Relaxed surfaces of Nb3SeS3 (P63/m)

Miller indices refer to the conventional cell with roughly a = 9.8 Å, c = 3.4 Å. A slab's termination, or an adsorbate's site, needn't be the most stable one. Unless it was free, the lattice is the bulk crystal's, which may come from another functional.

A (10-10) slab (12 Nb, 12 S and 4 Se atoms), relaxed in r2SCAN+rVV10 with the first 10 atoms held:
28
Lattice="3.4345 0 0 0 9.7707 0 0 0 30.1527" pbc="T T F"
Nb 0.859 0.706 12.534
S 0.859 8.002 12.889
S 2.576 1.769 13.946
Nb 2.576 9.065 14.301
S 2.576 6.901 15.852
Se 0.859 0 16.238
S 0.859 3.785 16.38
Nb 2.576 2.03 16.595
Nb 0.859 6.21 17.478
Nb 2.576 8.446 17.818
S 2.576 1.834 7.441
Se 0.859 4.822 7.518
S 0.859 8.423 7.937
Nb 2.576 6.683 8.297
Nb 0.859 1.171 9.016
Nb 2.576 3.54 9.224
Nb 0.859 7.6 10.318
S 2.576 5.832 10.576
Se 2.576 9.672 10.604
S 0.859 2.812 10.848
Nb 0.859 2.864 18.696
S 2.576 1.111 18.921
Se 2.576 4.889 19.075
S 0.859 7.749 19.449
Nb 0.859 5.607 21.073
S 0.859 3.093 21.401
S 2.576 6.641 22.541
Nb 2.576 4.281 22.686

A (11-20) slab (18 Nb, 18 S and 6 Se atoms), relaxed in r2SCAN+rVV10:
42
Lattice="3.4345 0 0 0 16.9234 0 0 0 29.4361" pbc="T T F"
Se 0.859 10.899 7.205
S 0.859 7.613 8.223
Nb 2.576 9.355 8.429
S 0.859 3.391 8.481
Nb 2.576 12.394 8.83
S 0.859 14.111 9.25
Nb 0.859 5.531 9.568
Nb 2.576 3.402 10.22
S 2.576 0.562 10.395
S 2.576 10.578 10.498
Nb 0.859 12.309 11.012
S 2.576 5.684 11.28
Nb 0.859 16.052 11.462
Se 0.859 2.875 12.216
Se 2.576 14.063 12.186
Nb 2.576 0.87 12.873
S 0.859 11.379 13.442
Nb 2.576 4.448 13.605
S 0.859 16.377 13.922
Nb 0.859 13.733 14.259
S 0.859 6.043 14.373
S 2.576 2.419 15.063
Nb 2.576 11.652 15.177
S 2.576 9.008 15.514
Nb 0.859 4.014 15.831
S 2.576 14.006 15.994
Nb 0.859 7.592 16.563
Se 2.576 5.586 17.22
Se 0.859 11.322 17.25
Nb 2.576 9.333 17.974
S 0.859 2.778 18.156
Nb 2.576 13.076 18.424
S 0.859 14.807 18.938
S 0.859 7.899 19.041
Nb 0.859 5.059 19.216
Nb 2.576 2.93 19.868
S 2.576 11.274 20.186
Nb 0.859 12.991 20.606
S 2.576 5.07 20.955
Nb 0.859 16.03 21.007
S 2.576 0.849 21.213
Se 2.576 14.486 22.231

A (21-30) slab (24 Nb, 24 S and 8 Se atoms), relaxed in r2SCAN+rVV10 with the first 33 atoms held:
56
Lattice="3.4345 0 0 0 25.8509 0 0 0 30.2764" pbc="T T F"
Se 2.576 5.539 11.693
S 0.859 23.079 12.146
S 2.576 13.917 12.184
S 0.859 2.702 12.267
S 2.576 19.39 12.305
Se 0.859 11.079 12.759
Nb 2.576 9.044 13.086
Nb 0.859 20.857 13.292
Nb 0.859 4.805 13.619
S 2.576 25.781 13.786
S 0.859 7.456 13.863
Nb 2.576 2.581 14.03
Nb 2.576 12.38 14.358
Nb 0.859 24.193 14.563
Se 2.576 22.158 14.891
S 0.859 13.847 15.344
S 2.576 4.684 15.382
S 2.576 10.157 15.503
S 0.859 19.32 15.465
Se 0.859 1.846 15.957
Nb 2.576 25.662 16.284
Nb 0.859 11.624 16.49
Nb 0.859 21.424 16.817
S 2.576 16.549 16.985
S 0.859 24.074 17.061
Nb 2.576 19.199 17.229
Nb 2.576 3.148 17.556
Nb 0.859 14.961 17.762
Se 2.576 12.925 18.089
S 0.859 4.614 18.542
S 2.576 21.303 18.581
S 2.576 0.925 18.702
S 0.859 10.088 18.663
S 2.576 18.174 7.439
Se 2.576 14.732 8.339
Nb 0.859 16.728 8.369
S 0.859 11.972 9.17
Se 0.859 20.542 9.407
Nb 2.576 18.466 9.923
Nb 0.859 14.109 10.398
S 2.576 9.055 10.572
S 0.859 16.828 10.761
Nb 2.576 11.808 10.876
Nb 2.576 21.541 11.194
Nb 0.859 7.516 11.488
Se 0.859 18.473 19.17
Nb 0.859 2.46 19.537
Nb 2.576 16.434 19.475
Nb 0.859 12.172 20.077
S 0.859 14.846 20.262
Nb 2.576 10.104 20.409
Nb 2.576 19.811 20.817
S 2.576 11.974 21.86
S 0.859 21.272 21.861
S 2.576 17.544 21.957
Nb 0.859 19.092 22.778

A (12-30) slab (24 Nb, 24 S and 8 Se atoms), relaxed in r2SCAN+rVV10 with the first 32 atoms held:
56
Lattice="3.4345 0 0 0 25.8509 0 0 0 30.4886" pbc="T T F"
Nb 0.859 14.805 11.821
Se 0.859 3.693 11.892
Nb 0.859 25.773 11.899
Nb 0.859 22.203 11.957
Nb 2.576 5.495 12.894
Nb 2.576 1.924 12.952
Nb 2.576 12.892 13.029
Se 2.576 24.004 12.958
S 0.859 7.223 13.266
S 2.576 15.347 13.504
S 2.576 10.34 13.786
S 0.859 0.739 14.263
S 0.859 21.582 14.545
S 2.576 3.856 14.783
Nb 0.859 24.038 15.02
Nb 0.859 9.154 15.097
Se 0.859 12.925 15.091
Nb 0.859 5.584 15.155
Nb 2.576 14.727 16.092
Se 2.576 7.386 16.157
Nb 2.576 11.157 16.15
Nb 2.576 22.125 16.228
S 0.859 16.455 16.464
S 2.576 24.58 16.702
S 2.576 19.573 16.985
S 0.859 9.971 17.461
S 0.859 4.964 17.743
S 2.576 13.088 17.981
Nb 0.859 7.419 18.218
Nb 0.859 18.387 18.295
Se 0.859 22.158 18.289
Nb 0.859 14.817 18.353
S 2.576 17.495 7.572
Se 0.859 20.386 8.49
Nb 0.859 16.497 8.968
Se 2.576 14.637 9.661
Nb 2.576 18.689 9.769
Nb 2.576 21.971 9.763
S 0.859 23.741 9.979
S 2.576 1.056 10.632
S 0.859 17.484 11.149
S 0.859 12.376 11.407
S 2.576 20.451 11.661
Nb 2.576 5.64 19.344
Nb 2.576 20.384 19.341
Nb 2.576 24.021 19.326
Se 2.576 16.613 19.368
S 0.859 25.768 19.753
S 2.576 7.924 19.946
S 0.859 19.2 20.661
S 0.859 14.149 20.976
S 2.576 22.341 21.226
Nb 0.859 24.083 21.413
Nb 0.859 16.632 21.487
Nb 2.576 14.851 22.58
S 2.576 17.13 23.211
